Relaxed surfaces of Zn2Sb3Bi (P41)

Miller indices refer to the conventional cell with roughly a = 6.0 Å, c = 21.3 Å. A slab's termination, or an adsorbate's site, needn't be the most stable one. Unless it was free, the lattice is the bulk crystal's, which may come from another functional.

A (001) slab (4 Bi, 12 Sb and 8 Zn atoms), relaxed in r2SCAN with the first 12 atoms held:
24
Lattice="6.0189 0 0 0 6.0189 0 0 0 33.7831" pbc="T T F"
Bi 4.999 0.903 12.558
Zn 0.94 4.989 12.805
Sb 5.914 3.048 14.266
Sb 2.901 5.87 14.314
Zn 3.866 3.842 15.735
Sb 1.979 1.984 15.897
Bi 5.115 4.999 17.886
Zn 1.029 0.94 18.133
Sb 0.149 2.901 19.641
Sb 2.971 5.914 19.594
Zn 2.177 3.866 21.062
Sb 4.035 1.979 21.225
Bi 1.093 1.206 7.051
Zn 5.34 5.405 7.939
Sb 3.014 0.128 8.92
Sb 5.899 3.07 8.981
Zn 3.833 2.141 10.417
Sb 1.983 4.039 10.566
Bi 1.03 5.114 23.21
Zn 5.073 1.015 23.464
Sb 0.064 2.994 24.912
Sb 3.146 0.108 24.987
Zn 2.42 2.465 25.94
Sb 4.214 4.194 26.721

A (110) slab (12 Bi, 36 Sb and 24 Zn atoms), relaxed in r2SCAN:
72
Lattice="8.512 0 0 0 21.3115 0 0 0 27.2352" pbc="T T F"
Bi 2.818 6.834 7.11
Sb 7.125 4.538 7.397
Zn 1.179 4.878 7.881
Zn 5.28 6.267 8.036
Bi 4.893 11.608 8.376
Sb 8.41 9.571 8.478
Sb 6.354 18.431 8.922
Sb 2.318 18.506 8.889
Zn 4.259 1.234 9.17
Sb 2.125 2.743 9.165
Sb 6.901 13.542 9.183
Zn 0.045 19.744 9.188
Sb 6.359 2.786 9.408
Sb 2.028 8.117 9.596
Sb 6.135 8.332 9.588
Sb 2.734 12.331 10.035
Sb 4.355 20.103 10.03
Zn 0.064 11.685 10.076
Bi 0.026 1.011 10.158
Zn 3.92 9.771 10.501
Zn 7.149 17.233 11.143
Bi 1.456 16.813 11.153
Sb 2.837 4.313 11.442
Zn 3.187 14.6 11.412
Sb 5.825 14.907 11.397
Zn 5.484 4.142 11.576
Bi 7.074 6.389 11.604
Zn 1.351 6.526 11.584
Zn 4.301 20.038 12.663
Zn 0.014 1.236 12.873
Bi 0.053 11.548 12.884
Sb 4.132 9.55 13.133
Sb 6.453 18.62 13.299
Sb 2.305 18.485 13.416
Sb 6.374 2.627 13.562
Sb 2.019 2.728 13.626
Sb 2.237 13.384 13.609
Sb 6.394 13.283 13.673
Sb 1.951 7.83 13.819
Sb 6.315 7.964 13.936
Sb 0.124 20.206 14.102
Bi 4.203 0.893 14.352
Zn 4.242 11.892 14.362
Zn 8.467 9.382 14.572
Bi 5.694 17.044 15.631
Zn 7.284 14.798 15.659
Zn 2.905 17.182 15.651
Zn 1.069 3.944 15.823
Sb 6.943 4.252 15.839
Sb 1.419 14.969 15.793
Bi 2.8 6.157 16.082
Zn 5.619 6.578 16.092
Zn 0.336 20.427 16.734
Bi 4.23 11.667 17.077
Zn 4.192 1.029 17.159
Sb 1.522 1.675 17.2
Sb 8.413 9.447 17.205
Sb 2.228 18.772 17.639
Sb 6.633 18.987 17.648
Sb 6.409 13.441 17.827
Zn 4.211 9.088 18.048
Sb 5.867 2.886 18.052
Zn 8.509 11.89 18.066
Sb 2.131 13.399 18.071
Sb 6.414 7.775 18.313
Sb 1.938 7.85 18.346
Sb 4.358 20.226 18.757
Bi 7.875 0.952 18.86
Zn 7.488 16.922 19.199
Zn 3.077 15.534 19.354
Sb 5.643 15.194 19.838
Bi 1.438 17.49 20.125

A (103) slab (12 Bi, 36 Sb and 24 Zn atoms), relaxed in r2SCAN with the first 28 atoms held:
72
Lattice="6.0189 0 0 0 27.9324 0 0 0 28.0428" pbc="T T F"
Zn 4.989 12.496 11.481
Sb 3.048 14.288 11.628
Sb 0.149 0.219 11.822
Zn 2.177 1.927 12.005
Zn 2.153 8.791 12.145
Zn 1.029 25.733 12.342
Bi 1.02 4.376 12.442
Sb 3.118 6.396 12.774
Sb 5.914 20.255 12.827
Zn 3.866 21.888 13.171
Bi 4.999 17.565 13.359
Sb 4.035 0.831 13.549
Bi 5.115 24.277 13.679
Sb 5.87 12.381 13.952
Sb 2.971 26.172 14.085
Sb 1.984 14.185 14.273
Bi 0.903 9.685 14.418
Sb 1.979 20.811 14.694
Zn 0.94 16.504 14.993
Sb 0.105 4.293 15.182
Sb 2.901 18.224 15.297
Sb 4.04 6.226 15.425
Zn 3.842 12.841 15.607
Zn 5.078 1.923 15.719
Zn 4.989 8.606 16.074
Sb 3.048 10.397 16.221
Sb 0.149 24.261 16.414
Zn 2.177 25.969 16.597
Sb 5.871 4.312 6.872
Bi 1.041 8.429 7.787
Zn 1.737 5.786 7.996
Sb 3.503 10.081 8.026
Sb 0.124 24.117 7.996
Zn 0.763 2.287 8.154
Zn 2.156 12.153 8.577
Bi 4.907 21.547 8.578
Sb 4.018 4.776 8.961
Bi 5.106 0.255 9.066
Zn 4.244 25.523 9.09
Sb 5.796 16.603 9.189
Sb 2.996 2.176 9.521
Bi 0.714 13.89 9.949
Sb 1.974 24.682 10.122
Sb 1.7 18.202 10.285
Zn 0.804 20.678 10.266
Sb 0.181 8.18 10.536
Sb 2.949 22.126 10.7
Sb 4.079 10.099 10.806
Zn 3.768 16.758 11.017
Zn 5.085 5.838 11.113
Zn 2.161 4.871 16.748
Zn 0.906 21.791 16.928
Bi 1.029 0.492 17.096
Sb 3.168 2.494 17.404
Sb 5.926 16.315 17.418
Bi 4.788 20.234 17.764
Zn 3.734 17.693 17.892
Bi 4.899 13.686 17.991
Sb 3.886 24.597 18.025
Sb 5.923 8.461 18.519
Sb 2.875 22.013 18.818
Sb 1.985 10.301 18.871
Bi 0.992 5.781 19.067
Zn 1.243 12.87 19.106
Zn 5.08 26.42 19.376
Sb 1.812 16.907 19.468
Sb 0.345 0.596 19.949
Zn 3.662 8.479 19.855
Sb 3.982 2.19 20.071
Zn 4.619 4.74 20.091
Sb 3.007 14.45 20.161
Sb 2.913 6.402 21.161

A (104) slab (12 Bi, 36 Sb and 24 Zn atoms), relaxed in r2SCAN with the first 24 atoms held:
72
Lattice="6.0189 0 0 0 32.1529 0 0 0 24.6042" pbc="T T F"
Sb 5.87 5.706 11.219
Sb 5.914 13.66 11.231
Bi 0.903 2.971 11.296
Sb 0.105 29.679 11.282
Bi 4.999 10.922 11.373
Sb 0.149 21.619 11.364
Zn 1.029 19.151 11.533
Zn 5.078 27.256 11.474
Sb 1.984 7.446 11.794
Zn 3.866 15.227 11.804
Zn 2.177 23.283 11.788
Sb 4.04 31.557 11.798
Bi 5.115 17.52 12.648
Bi 1.02 25.645 12.57
Zn 4.989 1.666 12.78
Zn 0.94 9.638 12.839
Zn 3.842 5.925 12.923
Zn 2.153 30.057 12.907
Sb 3.048 3.418 13.181
Sb 1.979 13.944 13.157
Sb 4.035 21.979 13.161
Sb 3.118 27.597 13.188
Sb 2.971 19.337 13.321
Sb 2.901 11.298 13.385
Sb 0.139 18.145 6.993
Sb 5.814 26.264 6.966
Sb 0.263 2.315 7.145
Bi 0.939 7.558 7.192
Bi 4.916 15.517 7.203
Sb 5.804 10.255 7.357
Zn 5.399 0.06 8.039
Zn 0.747 24.092 8
Sb 4.344 3.887 8.268
Sb 1.671 11.935 8.28
Zn 4.232 19.314 8.276
Zn 1.75 27.37 8.277
Bi 5.098 21.978 8.636
Bi 1.052 30.085 8.564
Zn 5.099 6.338 8.732
Zn 0.781 14.367 8.765
Zn 2.247 2.489 8.943
Zn 3.654 10.418 9.012
Sb 3.006 7.878 9.178
Sb 1.968 18.376 9.196
Sb 4.052 26.46 9.18
Sb 3.072 32.105 9.227
Sb 2.989 23.825 9.348
Sb 2.937 15.758 9.373
Sb 5.907 1.194 15.188
Sb 5.927 9.153 15.222
Sb 0.062 25.144 15.248
Bi 0.994 30.637 15.321
Bi 4.927 6.458 15.379
Sb 0.102 17.114 15.369
Zn 0.852 14.603 15.476
Zn 5.157 22.644 15.471
Sb 1.99 2.95 15.794
Zn 2.249 18.606 15.824
Sb 4.07 27.083 15.792
Zn 3.739 10.49 15.859
Bi 4.797 13.001 16.235
Bi 1.317 21.145 16.204
Zn 4.637 29.677 16.316
Zn 1.252 5.471 16.367
Zn 2.413 25.105 16.424
Zn 3.649 0.995 16.546
Sb 2.918 14.783 17.245
Sb 1.847 9.413 17.308
Sb 4.074 17.399 17.262
Sb 3.262 22.843 17.344
Sb 3.025 6.873 17.629
Sb 2.799 30.958 17.608
